Relaxed structures from a DFT study of Al2Me6 adsorbed on hydroxylated α-Al2O3(0001), with 15.3 bridging OH per nm²

They can include metastable forms and reference structures, such as a clean host or a free molecule. Learned potentials proposed many of the starting structures, and made any amorphous part.

The free adsorbate (Al2C6H18), relaxed in r2SCAN+rVV10:
26
Al2C6H18
Al -0.737 0.05 1.061
C -2.333 1.163 1.23
H -2.537 1.743 0.326
H -3.225 0.563 1.434
H -2.244 1.876 2.055
C -0.102 -1.106 2.504
H 0.126 -0.536 3.41
H 0.804 -1.66 2.243
H -0.854 -1.848 2.789
C 0.808 1.4 0.493
H 1.866 1.429 0.2
H 0.348 2.317 0.121
H 0.894 1.503 1.584
Al 0.748 -0.063 -1.052
C 2.261 -1.286 -0.858
H 2.296 -1.774 0.12
H 3.218 -0.77 -0.988
H 2.237 -2.082 -1.609
C 0.422 0.954 -2.687
H 0.281 0.298 -3.551
H -0.468 1.586 -2.617
H 1.262 1.611 -2.93
C -1.07 -1.111 -0.693
H -1.556 -1.773 0.036
H -0.584 -1.847 -1.347
H -1.863 -0.639 -1.275

A slab (Al51C6H39O84), relaxed in r2SCAN+rVV10 with the first 35 atoms held:
180
Lattice="12.5758 0 0 -6.2879 10.891 0 0 0 31" pbc="T T F"
Al 0.001 0 5
Al 8.085 1.556 5
Al 3.594 3.112 5
Al -0.897 4.668 5
Al 7.187 6.224 5
Al 2.696 7.78 5
Al -1.796 9.335 5
O 11.002 0.59 5.137
O 1.299 1.069 5.137
O 3.871 1.453 5.137
O 6.511 2.146 5.137
O 9.383 2.625 5.137
O -0.621 3.009 5.137
O 2.019 3.702 5.137
O 4.892 4.181 5.137
O 7.464 4.565 5.137
O -2.472 5.258 5.137
O 0.401 5.737 5.137
O 2.972 6.121 5.137
O 5.612 6.814 5.137
O -4.091 7.293 5.137
O -1.519 7.677 5.137
O 1.121 8.369 5.137
O 3.994 8.848 5.137
O 6.565 9.233 5.137
O -3.37 9.925 5.137
O -0.498 10.404 5.137
O 2.074 10.789 5.137
Al 5.391 1.038 6.002
Al 0.899 2.594 6.002
Al 8.984 4.149 6.002
Al 4.492 5.705 6.002
Al 0.001 7.261 6.002
Al -4.49 8.817 6.002
Al 3.594 10.373 6.002
Al 2.695 0.52 6.28
Al 10.779 2.075 6.279
Al 6.289 3.632 6.282
Al 1.797 5.188 6.28
Al -2.695 6.741 6.283
Al 5.391 8.297 6.282
Al 0.901 9.854 6.28
O 4.276 0.064 7.287
O 6.785 0.556 7.282
O 9.597 0.931 7.274
O -0.218 1.623 7.274
O 2.301 2.114 7.278
O 5.103 2.485 7.282
O 7.866 3.175 7.279
O 10.381 3.671 7.276
O 0.613 4.045 7.278
O 3.378 4.734 7.277
O 5.891 5.226 7.278
O 8.699 5.601 7.278
O -1.114 6.291 7.281
O 1.399 6.782 7.278
O 4.209 7.155 7.278
O 6.973 7.846 7.28
O -3.092 8.345 7.287
O -0.281 8.716 7.282
O 2.48 9.398 7.278
O 4.993 9.892 7.276
O -4.77 10.268 7.284
Al 12.572 0 8.145
Al 3.593 3.116 8.148
Al -1.789 9.334 8.148
Al 8.088 1.553 8.15
Al -0.902 4.667 8.154
Al 7.188 6.223 8.154
Al 2.699 7.775 8.152
Al 5.392 1.039 8.611
Al 0.888 2.605 8.604
Al 8.978 4.148 8.614
Al 4.493 5.704 8.614
Al 0.003 7.256 8.612
Al -4.491 8.818 8.618
Al 3.591 10.369 8.611
O 1.096 0.966 9.441
O 8.357 0.115 9.452
O 11.186 0.473 9.459
O 3.875 1.653 9.486
O 6.691 2.031 9.469
O 9.197 2.514 9.457
O -0.626 3.231 9.462
O 2.208 3.589 9.454
O 4.706 4.065 9.46
O 7.46 4.788 9.463
O -2.289 5.144 9.465
O 0.215 5.629 9.466
O 2.972 6.34 9.464
O 5.799 6.704 9.462
O 8.3 7.187 9.464
O -1.524 7.901 9.455
O 1.31 8.254 9.463
O 3.811 8.74 9.466
O 6.57 9.457 9.468
O -3.177 9.838 9.505
O -0.695 10.305 9.498
Al 2.642 0.541 10.349
Al 10.777 2.067 10.395
Al 6.295 3.628 10.399
Al 1.798 5.18 10.39
Al -2.698 6.731 10.395
Al 5.395 8.292 10.395
Al 0.917 9.848 10.389
Al 12.546 0.013 10.716
Al 8.072 1.574 10.718
Al 3.582 3.132 10.718
Al -0.922 4.68 10.728
Al 7.163 6.238 10.729
Al 2.68 7.793 10.726
Al -1.797 9.32 10.715
O 9.61 1.086 11.546
O 2.445 1.989 11.542
O 6.94 0.438 11.593
O -0.417 1.537 11.614
H 0.317 2.173 11.628
O 5.109 2.657 11.59
O 7.66 3.089 11.614
O 10.522 3.55 11.599
O 0.623 4.205 11.567
O 3.171 4.645 11.626
O 6.02 5.114 11.586
H 3.923 5.261 11.649
O 8.704 5.769 11.57
O -1.325 6.204 11.621
O 1.551 6.663 11.61
H -0.573 6.817 11.649
O 4.218 7.32 11.569
O 6.764 7.762 11.627
O -2.953 8.233 11.574
O -0.256 8.86 11.551
O 2.277 9.317 11.625
O 5.146 9.777 11.609
O -4.753 10.466 11.578
H 4.937 0.586 11.657
H 8.405 3.711 11.66
H 7.522 8.37 11.66
H 3.028 9.935 11.655
O -2.104 10.856 11.81
H 7.305 0.17 12.44
H 1.932 6.382 12.446
H 9.759 1.274 12.476
H 2.589 1.814 12.477
H 5.234 3.012 12.472
H -1.735 3.275 12.462
H 0.778 4.452 12.479
H 6.291 4.906 12.486
H 8.876 5.98 12.489
H 4.393 7.548 12.482
H -2.672 7.999 12.463
H -0.047 8.98 12.476
H 5.512 9.508 12.455
H -4.697 10.826 12.468
H 6.046 1.514 13.692
Al -2.271 10.785 13.702
H 9.069 2.432 13.802
H 1.451 0.856 14.113
H 7.186 4.422 14.066
H -1.627 8.223 14.113
H -3.369 8.483 14.304
C 5.687 0.788 14.424
H 9.047 0.769 14.447
C 2.502 1.011 14.386
H 2.668 2.096 14.361
C -2.385 8.95 14.432
H 5.497 4.028 14.466
H 6.45 0.048 14.674
C 8.951 1.829 14.709
C 6.52 4.066 14.861
H 5.281 1.244 15.335
H 9.789 2.062 15.373
H 2.544 0.754 15.454
Al 7.217 2.327 15.522
H -2.248 9.045 15.517
H 6.51 4.838 15.637
C 6.9 1.848 17.4
H 7.083 0.788 17.602
H 5.881 2.069 17.735
H 7.57 2.409 18.061

A slab (Al51C6H39O84), relaxed in r2SCAN+rVV10 with the first 35 atoms held:
180
Lattice="12.5758 0 0 -6.2879 10.891 0 0 0 31" pbc="T T F"
Al 0.001 0 5
Al 8.085 1.556 5
Al 3.594 3.112 5
Al -0.897 4.668 5
Al 7.187 6.224 5
Al 2.696 7.78 5
Al -1.796 9.335 5
O 11.002 0.59 5.137
O 1.299 1.069 5.137
O 3.871 1.453 5.137
O 6.511 2.146 5.137
O 9.383 2.625 5.137
O -0.621 3.009 5.137
O 2.019 3.702 5.137
O 4.892 4.181 5.137
O 7.464 4.565 5.137
O -2.472 5.258 5.137
O 0.401 5.737 5.137
O 2.972 6.121 5.137
O 5.612 6.814 5.137
O -4.091 7.293 5.137
O -1.519 7.677 5.137
O 1.121 8.369 5.137
O 3.994 8.848 5.137
O 6.565 9.233 5.137
O -3.37 9.925 5.137
O -0.498 10.404 5.137
O 2.074 10.789 5.137
Al 5.391 1.038 6.002
Al 0.899 2.594 6.002
Al 8.984 4.149 6.002
Al 4.492 5.705 6.002
Al 0.001 7.261 6.002
Al -4.49 8.817 6.002
Al 3.594 10.373 6.002
Al 2.695 0.52 6.28
Al 10.779 2.075 6.28
Al 6.29 3.632 6.282
Al 1.798 5.188 6.28
Al -2.695 6.741 6.282
Al 5.39 8.297 6.282
Al 0.901 9.854 6.28
O 4.274 0.063 7.285
O 6.786 0.556 7.281
O 9.596 0.932 7.276
O -0.217 1.623 7.275
O 2.299 2.114 7.278
O 5.103 2.484 7.282
O 7.868 3.176 7.279
O 10.382 3.671 7.276
O 0.614 4.045 7.278
O 3.377 4.732 7.278
O 5.891 5.226 7.277
O 8.699 5.602 7.278
O -1.113 6.291 7.279
O 1.4 6.781 7.276
O 4.209 7.154 7.277
O 6.972 7.846 7.281
O -3.093 8.346 7.286
O -0.281 8.715 7.281
O 2.48 9.4 7.278
O 4.993 9.894 7.274
O -4.769 10.269 7.287
Al 12.57 0 8.146
Al 3.592 3.115 8.149
Al -1.789 9.334 8.146
Al 8.088 1.554 8.153
Al -0.9 4.668 8.152
Al 7.187 6.223 8.155
Al 2.7 7.776 8.152
Al 5.391 1.039 8.61
Al 0.889 2.604 8.604
Al 8.98 4.149 8.613
Al 4.493 5.704 8.615
Al 0.005 7.256 8.611
Al -4.494 8.819 8.619
Al 3.59 10.369 8.613
O 1.097 0.972 9.45
O 8.359 0.119 9.462
O 11.182 0.481 9.459
O 3.866 1.648 9.48
O 6.698 2.031 9.463
O 9.197 2.518 9.463
O -0.624 3.232 9.463
O 2.208 3.583 9.463
O 4.707 4.064 9.459
O 7.462 4.789 9.46
O -2.285 5.145 9.461
O 0.218 5.628 9.465
O 2.973 6.337 9.464
O 5.799 6.699 9.468
O 8.305 7.192 9.468
O -1.527 7.897 9.452
O 1.313 8.254 9.455
O 3.811 8.737 9.46
O 6.562 9.459 9.461
O -3.175 9.828 9.512
O -0.695 10.307 9.49
Al 2.644 0.536 10.352
Al 10.777 2.073 10.391
Al 6.297 3.629 10.394
Al 1.804 5.18 10.394
Al -2.695 6.731 10.39
Al 5.39 8.292 10.401
Al 0.917 9.845 10.39
Al 12.539 0.014 10.717
Al 8.063 1.574 10.726
Al 3.585 3.13 10.72
Al -0.917 4.684 10.722
Al 7.169 6.239 10.729
Al 2.68 7.793 10.723
Al -1.788 9.317 10.712
O 5.126 2.64 11.539
O -0.244 8.851 11.522
O -4.756 10.453 11.541
O 6.93 0.442 11.606
H 4.921 0.602 11.632
O 9.603 1.1 11.567
O -0.423 1.537 11.622
O 2.461 1.981 11.583
H 0.317 2.167 11.641
O 7.664 3.095 11.624
O -2.049 3.558 11.601
O 0.623 4.203 11.57
O 3.172 4.639 11.628
O 6.037 5.109 11.602
O 8.717 5.774 11.558
O -1.313 6.21 11.618
O 1.55 6.661 11.605
H -0.553 6.817 11.635
O 4.214 7.325 11.577
O 6.77 7.767 11.612
O -2.914 8.233 11.638
H 7.515 8.387 11.643
O 2.279 9.32 11.618
O 5.126 9.785 11.585
H 3.038 9.927 11.646
H 8.416 3.709 11.656
H 3.923 5.256 11.671
O -2.099 10.851 11.806
H -2.518 7.88 12.441
H 7.278 0.157 12.455
H 9.766 1.334 12.48
H 2.722 1.829 12.494
H 5.276 2.806 12.471
H -1.698 3.296 12.455
H 0.781 4.468 12.476
H 6.372 4.839 12.461
H 8.878 5.952 12.487
H 1.919 6.405 12.454
H 4.356 7.585 12.49
H -0.08 9.003 12.454
H 5.364 9.56 12.488
H -4.661 10.699 12.463
Al -2.128 10.754 13.71
H 5.723 8.2 13.756
H -4.121 9.12 13.799
H 7.76 6.426 14
H 3.806 2.526 14.073
H -0.929 8.435 14.235
H 0.291 9.708 14.214
H 5.483 2.018 14.286
C 4.44 1.698 14.411
C -0.765 9.502 14.432
C -3.895 10.021 14.378
H -4.756 10.692 14.435
H 5.287 9.666 14.69
H -3.254 6.824 14.752
C 5.602 8.62 14.762
C 8.25 6.696 14.943
H 4.79 8.075 15.253
H -3.558 9.797 15.399
H 4.286 1.644 15.496
H -0.842 9.603 15.522
H 8.155 5.836 15.614
Al 7.35 8.321 15.628
C -4.918 8.912 17.473
H -5.226 9.948 17.64
H -3.872 8.829 17.784
H 7.078 8.3 18.173

A slab (Al51C6H39O84), relaxed in r2SCAN+rVV10 with the first 35 atoms held:
180
Lattice="12.5758 0 0 -6.2879 10.891 0 0 0 31" pbc="T T F"
Al 0.001 0 5
Al 8.085 1.556 5
Al 3.594 3.112 5
Al -0.897 4.668 5
Al 7.187 6.224 5
Al 2.696 7.78 5
Al -1.796 9.335 5
O 11.002 0.59 5.137
O 1.299 1.069 5.137
O 3.871 1.453 5.137
O 6.511 2.146 5.137
O 9.383 2.625 5.137
O -0.621 3.009 5.137
O 2.019 3.702 5.137
O 4.892 4.181 5.137
O 7.464 4.565 5.137
O -2.472 5.258 5.137
O 0.401 5.737 5.137
O 2.972 6.121 5.137
O 5.612 6.814 5.137
O -4.091 7.293 5.137
O -1.519 7.677 5.137
O 1.121 8.369 5.137
O 3.994 8.848 5.137
O 6.565 9.233 5.137
O -3.37 9.925 5.137
O -0.498 10.404 5.137
O 2.074 10.789 5.137
Al 5.391 1.038 6.002
Al 0.899 2.594 6.002
Al 8.984 4.149 6.002
Al 4.492 5.705 6.002
Al 0.001 7.261 6.002
Al -4.49 8.817 6.002
Al 3.594 10.373 6.002
Al 2.696 0.52 6.281
Al 10.778 2.074 6.279
Al 6.289 3.632 6.282
Al 1.799 5.188 6.28
Al -2.695 6.742 6.283
Al 5.391 8.298 6.282
Al 0.9 9.854 6.28
O 4.276 0.063 7.284
O 6.786 0.555 7.278
O 9.595 0.931 7.276
O -0.219 1.623 7.277
O 2.299 2.115 7.28
O 5.103 2.485 7.28
O 7.868 3.178 7.276
O 10.382 3.67 7.277
O 0.612 4.044 7.281
O 3.377 4.732 7.278
O 5.893 5.229 7.277
O 8.701 5.603 7.277
O -1.112 6.29 7.282
O 1.399 6.779 7.278
O 4.21 7.155 7.277
O 6.973 7.849 7.28
O -3.092 8.346 7.286
O -0.281 8.713 7.282
O 2.48 9.398 7.278
O 4.992 9.894 7.275
O -4.77 10.273 7.287
Al 12.57 0 8.148
Al 8.085 1.554 8.149
Al -0.902 4.666 8.15
Al 3.593 3.114 8.152
Al 7.19 6.228 8.155
Al 2.7 7.774 8.151
Al -1.79 9.335 8.15
Al 5.392 1.038 8.61
Al 0.891 2.604 8.603
Al 8.978 4.151 8.609
Al 4.499 5.705 8.613
Al 0.004 7.254 8.614
Al -4.49 8.826 8.622
Al 3.586 10.367 8.611
O 8.355 0.114 9.46
O 11.178 0.476 9.463
O 1.092 0.982 9.46
O 3.872 1.65 9.479
O 6.702 2.032 9.454
O 9.191 2.516 9.454
O -0.626 3.225 9.474
O 2.207 3.583 9.468
O 4.715 4.066 9.453
O 7.466 4.795 9.459
O -2.285 5.144 9.459
O 0.224 5.616 9.472
O 2.978 6.339 9.457
O 5.801 6.705 9.466
O 8.303 7.193 9.465
O -1.525 7.897 9.458
O 1.313 8.251 9.456
O 3.81 8.741 9.466
O 6.563 9.465 9.461
O -3.174 9.836 9.504
O -0.692 10.304 9.49
Al 2.648 0.549 10.373
Al 10.745 2.062 10.38
Al 6.31 3.638 10.392
Al 1.822 5.175 10.384
Al -2.698 6.731 10.393
Al 5.394 8.301 10.396
Al 0.915 9.84 10.388
Al 12.546 0.027 10.72
Al 8.046 1.571 10.722
Al 3.627 3.123 10.727
Al -0.915 4.678 10.715
Al 7.166 6.249 10.734
Al 2.68 7.787 10.724
Al -1.797 9.325 10.718
O 5.168 2.642 11.517
O -0.252 8.849 11.534
O -4.758 10.482 11.543
O 6.92 0.434 11.6
H 4.927 0.603 11.611
O 9.579 1.089 11.559
O -0.482 1.535 11.635
O 2.574 1.969 11.643
O 7.676 3.1 11.615
O 10.508 3.564 11.585
H 8.437 3.704 11.642
O 0.625 4.151 11.61
O 3.176 4.634 11.612
O 6.036 5.115 11.597
O 8.708 5.785 11.567
O -1.307 6.204 11.608
O 1.546 6.644 11.581
H -0.563 6.831 11.616
O 4.22 7.323 11.566
O 6.765 7.776 11.624
O -2.947 8.239 11.603
O 2.271 9.308 11.626
O 5.145 9.789 11.611
H 0.105 2.301 11.67
H 3.919 5.258 11.674
H 7.52 8.388 11.656
H 3.025 9.921 11.661
O -2.109 10.868 11.776
H 1.769 2.432 11.885
H 7.263 0.176 12.459
H 9.768 1.304 12.471
H 5.299 2.734 12.462
H -1.798 3.335 12.476
H 0.748 4.521 12.491
H 6.358 4.833 12.457
H 8.856 5.965 12.499
H 1.828 6.431 12.475
H 4.388 7.536 12.483
H -2.674 7.929 12.469
H -0.069 9.016 12.458
H 5.516 9.521 12.455
H -4.617 10.732 12.464
Al 4.02 0.038 13.685
H 0.232 6.209 13.729
H -1.483 8.414 13.884
H -2.531 5.781 13.969
H 5.933 1.821 14.059
H 1.431 0.552 14.186
H 4.329 2.585 14.175
H -4.567 9.693 14.22
C 4.895 1.668 14.38
C -1.236 9.329 14.431
C -4.107 10.672 14.399
H -0.15 9.44 14.507
H -3.558 7.091 14.614
C 0.482 6.372 14.783
H 1.364 7.017 14.836
C -2.803 6.338 14.874
H 0.761 5.404 15.215
H -1.658 9.317 15.444
H 4.938 1.588 15.473
H -3.955 10.727 15.485
H 9.279 5.635 15.552
Al -1.14 7.108 15.633
C -1.101 7.703 17.5
H -0.266 8.378 17.709
H -2.018 8.217 17.806
H -0.985 6.848 18.175

A slab (Al51C6H39O84), relaxed in r2SCAN+rVV10 with the first 35 atoms held:
180
Lattice="12.5758 0 0 -6.2879 10.891 0 0 0 31" pbc="T T F"
Al 0.001 0 5
Al 8.085 1.556 5
Al 3.594 3.112 5
Al -0.897 4.668 5
Al 7.187 6.224 5
Al 2.696 7.78 5
Al -1.796 9.335 5
O 11.002 0.59 5.137
O 1.299 1.069 5.137
O 3.871 1.453 5.137
O 6.511 2.146 5.137
O 9.383 2.625 5.137
O -0.621 3.009 5.137
O 2.019 3.702 5.137
O 4.892 4.181 5.137
O 7.464 4.565 5.137
O -2.472 5.258 5.137
O 0.401 5.737 5.137
O 2.972 6.121 5.137
O 5.612 6.814 5.137
O -4.091 7.293 5.137
O -1.519 7.677 5.137
O 1.121 8.369 5.137
O 3.994 8.848 5.137
O 6.565 9.233 5.137
O -3.37 9.925 5.137
O -0.498 10.404 5.137
O 2.074 10.789 5.137
Al 5.391 1.038 6.002
Al 0.899 2.594 6.002
Al 8.984 4.149 6.002
Al 4.492 5.705 6.002
Al 0.001 7.261 6.002
Al -4.49 8.817 6.002
Al 3.594 10.373 6.002
Al 2.696 0.519 6.281
Al 10.78 2.075 6.281
Al 6.289 3.631 6.281
Al 1.797 5.187 6.28
Al -2.694 6.742 6.281
Al 5.39 8.299 6.281
Al 0.899 9.854 6.281
O 4.275 0.065 7.282
O 6.788 0.56 7.279
O 9.598 0.933 7.279
O -0.215 1.621 7.28
O 2.298 2.115 7.277
O 5.107 2.489 7.279
O 7.867 3.177 7.282
O 10.381 3.67 7.279
O 0.614 4.044 7.279
O 3.377 4.734 7.279
O 5.891 5.227 7.278
O 8.699 5.6 7.28
O -1.115 6.288 7.281
O 1.399 6.782 7.278
O 4.208 7.156 7.28
O 6.97 7.845 7.281
O -3.093 8.339 7.279
O -0.284 8.712 7.279
O 2.479 9.401 7.279
O 4.993 9.893 7.278
O -4.774 10.268 7.28
Al 3.595 3.112 8.147
Al 8.086 1.554 8.153
Al -0.897 4.666 8.152
Al 7.188 6.222 8.152
Al 2.695 7.778 8.151
Al -1.795 9.333 8.153
Al -6.287 10.889 8.151
Al 5.387 1.038 8.612
Al 0.895 2.593 8.611
Al 8.98 4.149 8.613
Al 4.489 5.708 8.611
Al -0.003 7.261 8.612
Al -4.493 8.817 8.613
Al 3.591 10.373 8.612
O 8.357 0.119 9.46
O 11.19 0.477 9.463
O 1.114 0.964 9.466
O 3.868 1.676 9.463
O 6.692 2.033 9.476
O 9.193 2.52 9.468
O -0.624 3.231 9.464
O 2.201 3.591 9.465
O 4.704 4.079 9.461
O 7.461 4.787 9.467
O -2.29 5.143 9.47
O 0.212 5.631 9.467
O 2.97 6.344 9.464
O 5.797 6.701 9.469
O 8.299 7.187 9.468
O -1.524 7.898 9.46
O 1.308 8.257 9.463
O 3.808 8.744 9.468
O 6.565 9.455 9.465
O -3.186 9.812 9.473
O -0.686 10.3 9.467
Al 2.697 0.516 10.389
Al 10.78 2.071 10.387
Al 6.286 3.63 10.386
Al 1.795 5.187 10.387
Al -2.692 6.74 10.388
Al 5.392 8.297 10.389
Al 0.899 9.851 10.383
Al 12.555 0.02 10.721
Al 8.066 1.571 10.727
Al 3.565 3.134 10.712
Al -0.923 4.683 10.726
Al 7.165 6.245 10.723
Al 2.673 7.799 10.722
Al -1.814 9.352 10.727
O 9.612 1.092 11.547
O -0.266 8.872 11.546
O 6.939 0.443 11.617
H 4.833 0.598 11.635
O -0.421 1.54 11.626
O 2.445 2 11.607
H 0.331 2.156 11.649
O 5.103 2.668 11.565
O 7.663 3.094 11.641
O -2.046 3.552 11.613
O 0.621 4.21 11.567
O 3.168 4.653 11.627
O 6.041 5.111 11.613
H 3.919 5.271 11.646
O 8.705 5.768 11.572
O -1.32 6.207 11.628
O 1.546 6.669 11.61
H -0.565 6.821 11.643
O 4.214 7.322 11.569
O 6.763 7.765 11.631
O -2.936 8.222 11.618
O 2.275 9.323 11.629
O 5.141 9.78 11.61
H 3.033 9.934 11.636
O -4.767 10.435 11.571
O -2.212 10.878 11.636
H 8.42 3.705 11.657
H 7.515 8.381 11.655
H 7.332 0.125 12.435
H 2.839 1.721 12.437
H -1.654 3.249 12.436
H 6.443 4.835 12.44
H 1.934 6.387 12.441
H -2.533 7.931 12.44
H 5.532 9.502 12.442
H 9.801 1.272 12.469
H 5.217 2.993 12.458
H 0.788 4.463 12.475
H 8.872 6.036 12.475
H 4.382 7.581 12.475
H -0.07 9.04 12.469
H -4.61 10.701 12.477
H 6.73 2.409 13.803
H 5.447 1.33 13.868
H 9.502 2.31 14.107
H -0.979 9.488 14.129
H 9.169 0.581 14.332
H 0.782 9.597 14.329
C 6.004 2.009 14.532
H 5.326 2.816 14.823
C 9.28 1.537 14.853
C -0.175 9.608 14.864
H 10.167 1.453 15.488
H -0.192 8.716 15.497
Al 5.747 0.372 15.845
Al 7.674 2.1 15.822
H 7.712 4.658 15.939
H 3.202 0.605 15.999
C 4.025 0.658 16.719
C 7.576 3.855 16.671
H 3.954 1.631 17.213
H 6.614 4.029 17.161
C 7.202 0.705 17.366
H 8.352 3.993 17.43
H 8.284 0.777 17.541
H 0.748 10.524 17.54
H -2.467 10.789 17.479
H 6.712 1.24 18.181

The free adsorbate (Al2C6H18), relaxed in r2SCAN+rVV10:
26
Al2C6H18
Al 1.688 1.201 0.589
C 3.023 0.311 -0.543
H 3.183 -0.738 -0.275
H 2.77 0.342 -1.607
H 3.996 0.805 -0.446
C 0.936 2.912 -0.012
H 1.625 3.733 0.217
H -0.009 3.159 0.479
H 0.764 2.95 -1.092
C 1.637 0.771 2.504
H 0.715 1.097 2.994
H 1.755 -0.298 2.705
H 2.458 1.273 3.03
Al -1.908 -1.362 -0.667
C -3.553 -0.427 -1.117
H -4.33 -0.639 -0.374
H -3.959 -0.764 -2.075
H -3.442 0.658 -1.165
C -1.735 -3.298 -0.742
H -0.919 -3.595 -1.408
H -1.479 -3.708 0.24
H -2.639 -3.805 -1.084
C -0.345 -0.298 -0.106
H -0.025 0.287 -0.974
H 0.46 -0.95 0.237
H -0.666 0.383 0.689
